Relaxed structures from a DFT study of Ta at the (10-13)[1-210] symmetric tilt grain boundary in hcp Ru

They can include metastable forms and reference structures, such as a clean host or a free molecule. Learned potentials proposed many of the starting structures, and made any amorphous part.

A periodic cell (Ru131Ta), relaxed in r2SCAN with the first 18 atoms held:
132
Lattice="8.1123 0 0 4.0562 8.2173 0 0 0 26.9493" pbc="T T T"
Ru 2.028 3.546 0
Ru 4.732 3.546 0
Ru 7.436 3.546 0
Ru 4.732 7.315 0
Ru 7.436 7.315 0
Ru 10.14 7.315 0
Ru 2.028 1.068 1.256
Ru 4.732 1.068 1.256
Ru 7.436 1.068 1.256
Ru 3.38 5.482 1.331
Ru 6.084 5.482 1.331
Ru 8.788 5.482 1.331
Ru 3.38 5.482 25.618
Ru 6.084 5.482 25.618
Ru 8.788 5.482 25.618
Ru 2.028 1.068 25.694
Ru 4.732 1.068 25.694
Ru 7.436 1.068 25.694
Ru 3.378 3.079 2.32
Ru 6.082 3.079 2.32
Ru 8.787 3.079 2.32
Ru 4.732 7.537 2.615
Ru 7.436 7.537 2.616
Ru 10.14 7.537 2.616
Ru 4.732 5.097 3.571
Ru 7.435 5.097 3.571
Ru 10.138 5.097 3.571
Ru 2.029 1.341 3.837
Ru 4.732 1.341 3.837
Ru 7.437 1.341 3.837
Ru 6.083 7.101 4.815
Ru 8.787 7.101 4.815
Ru 11.491 7.103 4.812
Ru 3.38 3.336 4.994
Ru 6.085 3.336 4.995
Ru 8.789 3.336 4.995
Ru 0.675 0.893 6.027
Ru 3.379 0.888 6.032
Ru 6.082 0.893 6.027
Ru 4.73 5.328 6.218
Ru 7.437 5.327 6.223
Ru 10.143 5.328 6.218
Ru 2.027 2.889 7.24
Ru 4.732 2.889 7.239
Ru 7.436 2.89 7.243
Ru 6.085 7.326 7.437
Ru 8.789 7.326 7.437
Ru 11.493 7.326 7.431
Ru 3.38 4.886 8.463
Ru 6.085 4.879 8.457
Ru 8.787 4.879 8.457
Ru 0.676 1.115 8.648
Ru 3.381 1.11 8.648
Ru 6.087 1.114 8.649
Ru 4.729 6.883 9.622
Ru 7.435 6.873 9.636
Ru 10.143 6.883 9.623
Ru 2.029 3.124 9.888
Ru 4.733 3.124 9.888
Ru 7.437 3.115 9.903
Ru 2.02 0.689 10.84
Ru 4.742 0.689 10.84
Ru 7.437 0.671 10.861
Ru 6.072 5.136 11.117
Ru 8.803 5.135 11.117
Ru 3.382 5.129 11.152
Ru 3.379 2.729 12.136
Ru 6.088 2.71 12.127
Ru 8.783 2.709 12.126
Ru 4.748 7.136 12.22
Ru 10.129 7.137 12.219
Ru 7.438 7.184 12.201
Ru 2.039 0.887 13.475
Ru 4.724 0.885 13.475
Ru 7.436 0.903 13.475
Ru 4.693 4.658 13.476
Ru 10.173 4.659 13.476
Ta 7.434 4.768 13.475
Ru 4.745 7.138 14.731
Ru 10.127 7.138 14.731
Ru 7.436 7.185 14.749
Ru 3.38 2.727 14.815
Ru 6.089 2.709 14.824
Ru 8.783 2.708 14.824
Ru 3.381 5.129 15.799
Ru 6.071 5.136 15.833
Ru 8.802 5.135 15.833
Ru 2.02 0.688 16.111
Ru 4.741 0.688 16.111
Ru 7.436 0.671 16.09
Ru 7.437 3.115 17.047
Ru 2.029 3.124 17.062
Ru 4.732 3.124 17.062
Ru 4.729 6.882 17.328
Ru 7.435 6.872 17.314
Ru 10.143 6.882 17.327
Ru 0.674 1.115 18.302
Ru 3.38 1.11 18.302
Ru 6.086 1.115 18.302
Ru 3.379 4.884 18.487
Ru 6.084 4.879 18.494
Ru 8.787 4.879 18.494
Ru 6.084 7.326 19.513
Ru 8.789 7.326 19.512
Ru 11.492 7.327 19.518
Ru 2.027 2.888 19.71
Ru 4.732 2.888 19.711
Ru 7.436 2.889 19.707
Ru 4.73 5.328 20.732
Ru 7.436 5.327 20.727
Ru 10.142 5.328 20.732
Ru 0.675 0.893 20.924
Ru 3.379 0.888 20.919
Ru 6.083 0.892 20.924
Ru 3.38 3.337 21.955
Ru 6.085 3.336 21.954
Ru 8.789 3.336 21.954
Ru 6.084 7.1 22.135
Ru 8.787 7.1 22.136
Ru 11.492 7.102 22.138
Ru 2.029 1.342 23.113
Ru 4.731 1.342 23.113
Ru 7.436 1.342 23.113
Ru 4.732 5.097 23.378
Ru 7.436 5.097 23.378
Ru 10.139 5.097 23.379
Ru 4.732 7.537 24.334
Ru 7.436 7.537 24.334
Ru 10.14 7.537 24.334
Ru 3.378 3.079 24.63
Ru 6.082 3.08 24.63
Ru 8.787 3.08 24.629

A periodic cell (Ru131Ta), relaxed in r2SCAN with the first 18 atoms held:
132
Lattice="8.1123 0 0 4.0562 8.2173 0 0 0 26.9493" pbc="T T T"
Ru 2.028 3.546 0
Ru 4.732 3.546 0
Ru 7.436 3.546 0
Ru 4.732 7.315 0
Ru 7.436 7.315 0
Ru 10.14 7.315 0
Ru 2.028 1.068 1.256
Ru 4.732 1.068 1.256
Ru 7.436 1.068 1.256
Ru 3.38 5.482 1.331
Ru 6.084 5.482 1.331
Ru 8.788 5.482 1.331
Ru 3.38 5.482 25.618
Ru 6.084 5.482 25.618
Ru 8.788 5.482 25.618
Ru 2.028 1.068 25.694
Ru 4.732 1.068 25.694
Ru 7.436 1.068 25.694
Ru 3.377 3.08 2.319
Ru 6.083 3.08 2.319
Ru 8.786 3.08 2.319
Ru 4.732 7.538 2.615
Ru 7.437 7.537 2.616
Ru 10.14 7.537 2.616
Ru 4.731 5.098 3.569
Ru 7.436 5.097 3.57
Ru 10.139 5.097 3.57
Ru 2.029 1.339 3.836
Ru 4.732 1.341 3.834
Ru 7.436 1.339 3.837
Ru 6.083 7.102 4.814
Ru 8.787 7.097 4.82
Ru 11.491 7.103 4.814
Ru 3.383 3.337 4.989
Ru 6.083 3.337 4.989
Ru 8.789 3.335 4.997
Ru 0.675 0.892 6.029
Ru 3.38 0.891 6.026
Ru 6.083 0.891 6.026
Ru 4.733 5.329 6.215
Ru 7.437 5.327 6.223
Ru 10.141 5.327 6.223
Ru 2.026 2.888 7.226
Ru 4.732 2.892 7.237
Ru 7.438 2.888 7.226
Ru 6.086 7.324 7.437
Ru 8.79 7.323 7.433
Ru 11.493 7.323 7.438
Ru 3.385 4.892 8.458
Ru 6.08 4.892 8.458
Ru 8.788 4.876 8.479
Ru 3.383 1.117 8.646
Ru 6.086 1.117 8.646
Ru 0.678 1.119 8.655
Ru 4.732 6.874 9.634
Ru 7.429 6.88 9.62
Ru 10.148 6.88 9.62
Ru 2.041 3.122 9.869
Ru 4.733 3.129 9.886
Ru 7.426 3.122 9.869
Ru 2.026 0.66 10.847
Ru 4.733 0.691 10.85
Ru 7.44 0.66 10.846
Ru 8.79 5.164 11.113
Ru 3.376 5.126 11.155
Ru 6.093 5.126 11.155
Ru 3.399 2.732 12.145
Ru 6.064 2.733 12.146
Ta 8.787 2.749 12.165
Ru 4.734 7.142 12.223
Ru 7.449 7.146 12.213
Ru 10.133 7.146 12.213
Ru 2.045 0.852 13.502
Ru 4.734 0.884 13.477
Ru 7.423 0.852 13.502
Ru 4.73 4.673 13.485
Ru 7.406 4.7 13.501
Ru 10.166 4.699 13.501
Ru 7.432 7.153 14.743
Ru 10.145 7.154 14.744
Ru 3.374 2.726 14.807
Ru 6.09 2.725 14.807
Ru 8.789 2.732 14.849
Ru 4.732 7.157 14.753
Ru 3.382 5.125 15.821
Ru 6.086 5.125 15.822
Ru 8.79 5.136 15.797
Ru 2.028 0.684 16.114
Ru 4.733 0.675 16.105
Ru 7.437 0.684 16.114
Ru 2.036 3.123 17.068
Ru 4.732 3.115 17.053
Ru 7.429 3.124 17.068
Ru 4.732 6.877 17.328
Ru 7.439 6.871 17.324
Ru 10.138 6.871 17.324
Ru 0.676 1.117 18.311
Ru 3.382 1.114 18.306
Ru 6.083 1.114 18.306
Ru 3.38 4.878 18.487
Ru 6.083 4.878 18.487
Ru 8.788 4.881 18.487
Ru 6.085 7.324 19.517
Ru 8.789 7.322 19.513
Ru 11.493 7.324 19.517
Ru 2.029 2.887 19.715
Ru 4.732 2.888 19.712
Ru 7.436 2.887 19.715
Ru 4.732 5.327 20.73
Ru 7.435 5.327 20.73
Ru 10.141 5.327 20.73
Ru 0.675 0.89 20.926
Ru 3.38 0.89 20.926
Ru 6.083 0.89 20.926
Ru 3.38 3.336 21.955
Ru 6.085 3.336 21.955
Ru 8.789 3.336 21.956
Ru 6.084 7.1 22.137
Ru 8.788 7.101 22.136
Ru 11.492 7.1 22.137
Ru 2.028 1.341 23.115
Ru 4.732 1.34 23.114
Ru 7.436 1.341 23.115
Ru 4.732 5.096 23.379
Ru 7.436 5.096 23.379
Ru 10.14 5.096 23.379
Ru 4.732 7.537 24.334
Ru 7.436 7.537 24.334
Ru 10.14 7.537 24.334
Ru 3.378 3.08 24.63
Ru 6.083 3.079 24.63
Ru 8.787 3.079 24.63

A periodic cell (Ru131Ta), relaxed in r2SCAN with the first 18 atoms held:
132
Lattice="8.1123 0 0 4.0562 8.2173 0 0 0 26.9493" pbc="T T T"
Ru 2.028 3.546 0
Ru 4.732 3.546 0
Ru 7.436 3.546 0
Ru 4.732 7.315 0
Ru 7.436 7.315 0
Ru 10.14 7.315 0
Ru 2.028 1.068 1.256
Ru 4.732 1.068 1.256
Ru 7.436 1.068 1.256
Ru 3.38 5.482 1.331
Ru 6.084 5.482 1.331
Ru 8.788 5.482 1.331
Ru 3.38 5.482 25.618
Ru 6.084 5.482 25.618
Ru 8.788 5.482 25.618
Ru 2.028 1.068 25.694
Ru 4.732 1.068 25.694
Ru 7.436 1.068 25.694
Ru 3.378 3.08 2.321
Ru 6.081 3.079 2.321
Ru 8.787 3.079 2.321
Ru 4.732 7.538 2.615
Ru 7.436 7.537 2.616
Ru 10.141 7.538 2.615
Ru 4.73 5.098 3.571
Ru 7.435 5.098 3.571
Ru 10.141 5.098 3.57
Ru 2.028 1.341 3.837
Ru 4.733 1.341 3.837
Ru 7.436 1.341 3.838
Ru 6.082 7.101 4.812
Ru 8.788 7.101 4.812
Ru 11.491 7.101 4.815
Ru 3.381 3.331 5.005
Ru 6.085 3.336 4.995
Ru 8.789 3.336 4.994
Ru 0.675 0.89 6.031
Ru 3.379 0.892 6.035
Ru 6.083 0.89 6.03
Ru 4.732 5.33 6.22
Ru 7.437 5.331 6.22
Ru 10.142 5.33 6.22
Ru 2.029 2.892 7.236
Ru 4.731 2.892 7.236
Ru 7.436 2.895 7.236
Ru 6.079 7.328 7.429
Ru 8.796 7.328 7.43
Ru 11.493 7.322 7.446
Ru 3.38 4.878 8.473
Ru 6.084 4.884 8.464
Ru 8.788 4.884 8.464
Ru 0.681 1.114 8.636
Ru 6.082 1.114 8.636
Ru 3.382 1.118 8.668
Ru 4.737 6.882 9.636
Ru 7.436 6.882 9.641
Ru 10.135 6.882 9.636
Ru 2.031 3.126 9.878
Ru 4.731 3.127 9.878
Ru 7.437 3.127 9.894
Ru 2.018 0.699 10.844
Ru 4.744 0.698 10.844
Ru 7.437 0.695 10.837
Ru 6.058 5.105 11.128
Ru 8.818 5.106 11.127
Ru 3.382 5.134 11.156
Ru 3.379 2.719 12.143
Ru 6.086 2.727 12.145
Ru 8.785 2.727 12.146
Ru 10.174 7.148 12.207
Ru 4.703 7.15 12.207
Ta 7.44 7.077 12.283
Ru 2.011 0.934 13.496
Ru 4.75 0.934 13.496
Ru 7.437 0.888 13.467
Ru 7.434 4.642 13.51
Ru 4.736 4.678 13.475
Ru 10.131 4.679 13.475
Ru 4.755 7.142 14.725
Ru 10.118 7.143 14.725
Ru 3.38 2.744 14.814
Ru 6.08 2.726 14.824
Ru 8.793 2.726 14.825
Ru 7.437 7.128 14.797
Ru 3.381 5.139 15.801
Ru 6.084 5.123 15.807
Ru 8.79 5.122 15.806
Ru 2.022 0.685 16.104
Ru 4.738 0.686 16.104
Ru 7.437 0.668 16.096
Ru 2.032 3.12 17.065
Ru 4.729 3.12 17.065
Ru 7.437 3.112 17.055
Ru 4.731 6.878 17.32
Ru 7.436 6.88 17.346
Ru 10.14 6.878 17.32
Ru 0.676 1.116 18.301
Ru 3.38 1.117 18.304
Ru 6.085 1.116 18.301
Ru 3.379 4.881 18.48
Ru 6.083 4.877 18.485
Ru 8.788 4.877 18.485
Ru 6.082 7.322 19.515
Ru 8.792 7.322 19.515
Ru 11.493 7.325 19.512
Ru 2.027 2.888 19.71
Ru 4.733 2.888 19.71
Ru 7.436 2.889 19.712
Ru 4.731 5.327 20.728
Ru 7.436 5.326 20.728
Ru 10.141 5.327 20.728
Ru 0.675 0.891 20.922
Ru 3.379 0.889 20.924
Ru 6.083 0.891 20.923
Ru 3.381 3.336 21.954
Ru 6.084 3.337 21.955
Ru 8.789 3.337 21.955
Ru 6.083 7.1 22.134
Ru 8.788 7.1 22.134
Ru 11.492 7.101 22.134
Ru 2.028 1.34 23.113
Ru 4.732 1.34 23.113
Ru 7.436 1.341 23.113
Ru 4.731 5.096 23.378
Ru 7.436 5.097 23.378
Ru 10.14 5.096 23.378
Ru 4.732 7.537 24.333
Ru 7.436 7.537 24.333
Ru 10.14 7.537 24.334
Ru 3.378 3.08 24.63
Ru 6.082 3.08 24.63
Ru 8.786 3.08 24.63

A periodic cell (Ru131Ta), relaxed in r2SCAN with the first 18 atoms held:
132
Lattice="8.1123 0 0 4.0562 8.2173 0 0 0 26.9493" pbc="T T T"
Ru 2.028 3.546 0
Ru 4.732 3.546 0
Ru 7.436 3.546 0
Ru 4.732 7.315 0
Ru 7.436 7.315 0
Ru 10.14 7.315 0
Ru 2.028 1.068 1.256
Ru 4.732 1.068 1.256
Ru 7.436 1.068 1.256
Ru 3.38 5.482 1.331
Ru 6.084 5.482 1.331
Ru 8.788 5.482 1.331
Ru 3.38 5.482 25.618
Ru 6.084 5.482 25.618
Ru 8.788 5.482 25.618
Ru 2.028 1.068 25.694
Ru 4.732 1.068 25.694
Ru 7.436 1.068 25.694
Ru 3.379 3.081 2.319
Ru 6.081 3.08 2.319
Ru 8.786 3.08 2.319
Ru 4.732 7.537 2.616
Ru 7.436 7.537 2.616
Ru 10.14 7.537 2.616
Ru 4.731 5.097 3.572
Ru 7.434 5.096 3.569
Ru 10.141 5.096 3.569
Ru 2.028 1.342 3.836
Ru 4.732 1.337 3.842
Ru 7.437 1.342 3.836
Ru 6.083 7.102 4.817
Ru 8.787 7.104 4.819
Ru 11.491 7.102 4.816
Ru 3.382 3.337 4.995
Ru 6.083 3.338 4.994
Ru 8.789 3.341 4.993
Ru 0.675 0.899 6.025
Ru 3.381 0.893 6.026
Ru 6.082 0.893 6.026
Ru 4.732 5.328 6.226
Ru 7.428 5.331 6.212
Ru 10.15 5.332 6.213
Ru 2.028 2.895 7.238
Ru 4.732 2.888 7.246
Ru 7.436 2.895 7.238
Ru 6.083 7.325 7.425
Ru 11.496 7.325 7.425
Ru 8.789 7.325 7.45
Ru 8.788 4.887 8.443
Ru 3.376 4.885 8.477
Ru 6.088 4.885 8.477
Ru 0.678 1.121 8.65
Ru 3.382 1.123 8.643
Ru 6.086 1.123 8.643
Ru 4.732 6.883 9.625
Ru 7.425 6.897 9.616
Ru 10.151 6.897 9.617
Ru 2.045 3.109 9.89
Ru 4.733 3.123 9.905
Ru 7.421 3.108 9.891
Ru 2.026 0.684 10.856
Ru 4.733 0.676 10.856
Ru 7.439 0.684 10.856
Ru 3.402 5.132 11.153
Ru 6.068 5.132 11.153
Ta 8.791 5.11 11.177
Ru 3.372 2.737 12.151
Ru 6.09 2.736 12.151
Ru 8.788 2.689 12.159
Ru 4.734 7.148 12.215
Ru 7.433 7.18 12.233
Ru 10.147 7.18 12.234
Ru 2.042 0.89 13.498
Ru 4.733 0.894 13.477
Ru 7.423 0.89 13.498
Ru 4.729 4.668 13.487
Ru 7.422 4.667 13.531
Ru 10.149 4.666 13.531
Ru 4.732 7.141 14.733
Ru 7.435 7.138 14.74
Ru 10.141 7.139 14.74
Ru 3.387 2.724 14.826
Ru 6.077 2.724 14.826
Ru 8.787 2.73 14.801
Ru 3.384 5.133 15.82
Ru 6.082 5.133 15.82
Ru 8.789 5.125 15.819
Ru 2.028 0.67 16.106
Ru 4.732 0.673 16.106
Ru 7.436 0.67 16.106
Ru 2.029 3.112 17.061
Ru 4.732 3.112 17.064
Ru 7.436 3.112 17.062
Ru 4.731 6.867 17.321
Ru 7.436 6.873 17.33
Ru 10.14 6.873 17.33
Ru 0.676 1.111 18.303
Ru 3.379 1.11 18.305
Ru 6.085 1.11 18.305
Ru 3.379 4.875 18.488
Ru 6.083 4.875 18.488
Ru 8.788 4.873 18.484
Ru 6.084 7.32 19.516
Ru 8.789 7.321 19.519
Ru 11.493 7.32 19.516
Ru 2.027 2.885 19.712
Ru 4.732 2.884 19.713
Ru 7.436 2.885 19.712
Ru 4.732 5.324 20.729
Ru 7.436 5.325 20.73
Ru 10.14 5.325 20.73
Ru 0.675 0.887 20.924
Ru 3.379 0.888 20.925
Ru 6.084 0.888 20.925
Ru 3.38 3.334 21.955
Ru 6.085 3.334 21.955
Ru 8.789 3.334 21.955
Ru 6.083 7.098 22.137
Ru 8.788 7.097 22.136
Ru 11.492 7.098 22.137
Ru 2.028 1.338 23.114
Ru 4.732 1.339 23.114
Ru 7.436 1.339 23.114
Ru 4.731 5.094 23.379
Ru 7.436 5.095 23.379
Ru 10.14 5.095 23.379
Ru 4.732 7.536 24.334
Ru 7.436 7.536 24.334
Ru 10.14 7.536 24.334
Ru 3.378 3.079 24.63
Ru 6.082 3.079 24.63
Ru 8.787 3.079 24.63

A periodic cell (Ru131Ta), relaxed in r2SCAN with the first 18 atoms held:
132
Lattice="8.1123 0 0 4.0562 8.2173 0 0 0 26.9493" pbc="T T T"
Ru 2.028 3.546 0
Ru 4.732 3.546 0
Ru 7.436 3.546 0
Ru 4.732 7.315 0
Ru 7.436 7.315 0
Ru 10.14 7.315 0
Ru 2.028 1.068 1.256
Ru 4.732 1.068 1.256
Ru 7.436 1.068 1.256
Ru 3.38 5.482 1.331
Ru 6.084 5.482 1.331
Ru 8.788 5.482 1.331
Ru 3.38 5.482 25.618
Ru 6.084 5.482 25.618
Ru 8.788 5.482 25.618
Ru 2.028 1.068 25.694
Ru 4.732 1.068 25.694
Ru 7.436 1.068 25.694
Ru 3.379 3.079 2.317
Ru 6.082 3.079 2.319
Ru 8.786 3.079 2.317
Ru 4.733 7.537 2.616
Ru 7.436 7.537 2.616
Ru 10.14 7.535 2.619
Ru 4.731 5.097 3.572
Ru 7.436 5.096 3.572
Ru 10.14 5.098 3.577
Ru 2.028 1.344 3.834
Ru 4.734 1.34 3.837
Ru 7.435 1.341 3.837
Ru 6.083 7.108 4.814
Ru 8.789 7.099 4.815
Ru 11.49 7.099 4.815
Ru 3.391 3.339 4.989
Ru 6.085 3.336 4.997
Ru 8.779 3.339 4.988
Ru 0.676 0.895 6.024
Ru 3.378 0.895 6.024
Ru 6.083 0.891 6.032
Ru 4.736 5.325 6.211
Ru 7.434 5.325 6.211
Ru 10.141 5.325 6.242
Ru 2.028 2.886 7.213
Ru 4.729 2.89 7.251
Ru 7.439 2.891 7.25
Ru 6.085 7.33 7.44
Ru 8.79 7.332 7.434
Ru 11.494 7.332 7.434
Ru 3.394 4.902 8.457
Ru 6.084 4.886 8.471
Ru 8.774 4.902 8.456
Ru 0.66 1.097 8.647
Ru 3.399 1.097 8.646
Ru 6.086 1.117 8.661
Ru 4.733 6.876 9.641
Ru 7.435 6.876 9.64
Ru 10.14 6.873 9.635
Ta 2.029 3.128 9.903
Ru 4.754 3.118 9.903
Ru 7.417 3.118 9.902
Ru 2.029 0.653 10.876
Ru 4.728 0.685 10.864
Ru 7.442 0.685 10.864
Ru 6.086 5.137 11.164
Ru 3.383 5.165 11.183
Ru 8.789 5.164 11.183
Ru 3.389 2.736 12.182
Ru 6.083 2.736 12.161
Ru 8.778 2.736 12.182
Ru 4.725 7.144 12.242
Ru 7.448 7.144 12.242
Ru 10.142 7.154 12.222
Ru 2.029 0.919 13.468
Ru 4.741 0.892 13.499
Ru 7.43 0.892 13.5
Ru 4.733 4.671 13.497
Ru 7.429 4.672 13.496
Ru 10.138 4.668 13.488
Ru 4.729 7.142 14.743
Ru 7.44 7.142 14.743
Ru 10.14 7.151 14.743
Ru 3.382 2.728 14.834
Ru 6.084 2.73 14.824
Ru 8.787 2.728 14.834
Ru 3.383 5.133 15.809
Ru 6.085 5.134 15.814
Ru 8.787 5.134 15.808
Ru 2.028 0.671 16.103
Ru 4.731 0.676 16.108
Ru 7.437 0.676 16.108
Ru 2.029 3.114 17.059
Ru 4.733 3.118 17.067
Ru 7.436 3.118 17.067
Ru 4.732 6.873 17.327
Ru 7.436 6.873 17.327
Ru 10.14 6.872 17.325
Ru 0.677 1.113 18.305
Ru 3.379 1.113 18.305
Ru 6.084 1.113 18.305
Ru 3.379 4.878 18.486
Ru 6.083 4.878 18.488
Ru 8.788 4.878 18.486
Ru 6.085 7.324 19.516
Ru 8.789 7.324 19.516
Ru 11.492 7.324 19.516
Ru 2.028 2.888 19.712
Ru 4.732 2.886 19.712
Ru 7.437 2.887 19.712
Ru 4.731 5.326 20.73
Ru 7.436 5.326 20.73
Ru 10.14 5.325 20.728
Ru 0.675 0.889 20.925
Ru 3.379 0.889 20.925
Ru 6.084 0.889 20.925
Ru 3.381 3.335 21.955
Ru 6.085 3.335 21.955
Ru 8.789 3.336 21.955
Ru 6.084 7.099 22.136
Ru 8.788 7.1 22.137
Ru 11.492 7.1 22.137
Ru 2.028 1.34 23.114
Ru 4.732 1.34 23.114
Ru 7.436 1.34 23.114
Ru 4.731 5.096 23.379
Ru 7.436 5.096 23.379
Ru 10.14 5.096 23.379
Ru 4.732 7.537 24.334
Ru 7.436 7.537 24.334
Ru 10.14 7.536 24.334
Ru 3.378 3.079 24.63
Ru 6.082 3.079 24.629
Ru 8.787 3.079 24.63

A periodic cell (Ru131Ta), relaxed in r2SCAN with the first 18 atoms held:
132
Lattice="8.1123 0 0 4.0562 8.2173 0 0 0 26.9493" pbc="T T T"
Ru 2.028 3.546 0
Ru 4.732 3.546 0
Ru 7.436 3.546 0
Ru 4.732 7.315 0
Ru 7.436 7.315 0
Ru 10.14 7.315 0
Ru 2.028 1.068 1.256
Ru 4.732 1.068 1.256
Ru 7.436 1.068 1.256
Ru 3.38 5.482 1.331
Ru 6.084 5.482 1.331
Ru 8.788 5.482 1.331
Ru 3.38 5.482 25.618
Ru 6.084 5.482 25.618
Ru 8.788 5.482 25.618
Ru 2.028 1.068 25.694
Ru 4.732 1.068 25.694
Ru 7.436 1.068 25.694
Ru 3.377 3.078 2.319
Ru 6.082 3.079 2.318
Ru 8.786 3.078 2.319
Ru 4.733 7.536 2.616
Ru 7.436 7.536 2.616
Ru 10.14 7.536 2.614
Ru 4.731 5.098 3.572
Ru 7.436 5.097 3.572
Ru 10.14 5.093 3.577
Ru 2.028 1.339 3.838
Ru 4.734 1.34 3.834
Ru 7.435 1.34 3.834
Ru 6.083 7.1 4.818
Ru 8.787 7.099 4.814
Ru 11.491 7.098 4.814
Ru 3.38 3.334 4.999
Ru 6.085 3.337 4.989
Ru 8.79 3.334 4.999
Ru 0.677 0.888 6.019
Ru 3.378 0.887 6.019
Ru 6.083 0.893 6.025
Ru 4.732 5.325 6.226
Ru 7.438 5.324 6.226
Ru 10.141 5.322 6.219
Ru 4.737 2.898 7.232
Ru 7.432 2.898 7.232
Ru 2.028 2.883 7.257
Ru 6.086 7.327 7.443
Ru 8.79 7.325 7.436
Ru 11.494 7.325 7.436
Ru 3.386 4.879 8.459
Ru 6.084 4.875 8.478
Ru 8.782 4.879 8.458
Ru 0.667 1.118 8.635
Ru 3.393 1.119 8.636
Ru 6.086 1.119 8.647
Ru 4.73 6.85 9.626
Ru 7.438 6.849 9.625
Ru 10.14 6.878 9.63
Ru 2.029 3.144 9.879
Ru 4.725 3.114 9.897
Ru 7.446 3.115 9.896
Ta 2.03 0.656 10.893
Ru 4.756 0.687 10.861
Ru 7.415 0.688 10.861
Ru 8.791 5.128 11.149
Ru 3.382 5.128 11.15
Ru 6.087 5.149 11.161
Ru 6.084 2.737 12.147
Ru 3.393 2.744 12.159
Ru 8.774 2.744 12.159
Ru 10.143 7.14 12.219
Ru 4.687 7.109 12.252
Ru 7.486 7.107 12.253
Ru 2.029 0.919 13.54
Ru 4.727 0.9 13.478
Ru 7.443 0.899 13.477
Ru 4.728 4.67 13.505
Ru 7.436 4.669 13.505
Ru 10.138 4.684 13.484
Ru 10.141 7.147 14.738
Ru 4.747 7.153 14.746
Ru 7.422 7.154 14.746
Ru 3.385 2.738 14.824
Ru 6.085 2.736 14.816
Ru 8.784 2.738 14.823
Ru 3.377 5.139 15.812
Ru 6.086 5.133 15.808
Ru 8.794 5.139 15.812
Ru 2.028 0.683 16.119
Ru 4.735 0.679 16.103
Ru 7.434 0.679 16.104
Ru 2.029 3.125 17.063
Ru 4.734 3.121 17.061
Ru 7.436 3.121 17.061
Ru 4.731 6.875 17.329
Ru 7.438 6.875 17.329
Ru 10.14 6.877 17.324
Ru 0.674 1.115 18.305
Ru 3.383 1.115 18.305
Ru 6.085 1.118 18.304
Ru 3.38 4.881 18.486
Ru 6.084 4.881 18.485
Ru 8.787 4.881 18.485
Ru 6.085 7.326 19.515
Ru 8.79 7.326 19.516
Ru 11.493 7.326 19.516
Ru 2.028 2.889 19.711
Ru 4.733 2.89 19.713
Ru 7.436 2.89 19.713
Ru 4.732 5.329 20.73
Ru 7.436 5.329 20.73
Ru 10.14 5.329 20.73
Ru 0.675 0.892 20.925
Ru 3.38 0.892 20.925
Ru 6.083 0.892 20.924
Ru 3.381 3.337 21.955
Ru 6.085 3.337 21.956
Ru 8.789 3.337 21.955
Ru 6.084 7.101 22.136
Ru 8.788 7.101 22.136
Ru 11.492 7.101 22.136
Ru 2.028 1.341 23.113
Ru 4.732 1.341 23.114
Ru 7.436 1.341 23.114
Ru 4.732 5.096 23.378
Ru 7.436 5.097 23.379
Ru 10.14 5.096 23.379
Ru 4.732 7.537 24.334
Ru 7.436 7.537 24.334
Ru 10.14 7.538 24.333
Ru 3.378 3.08 24.631
Ru 6.083 3.08 24.631
Ru 8.787 3.08 24.631
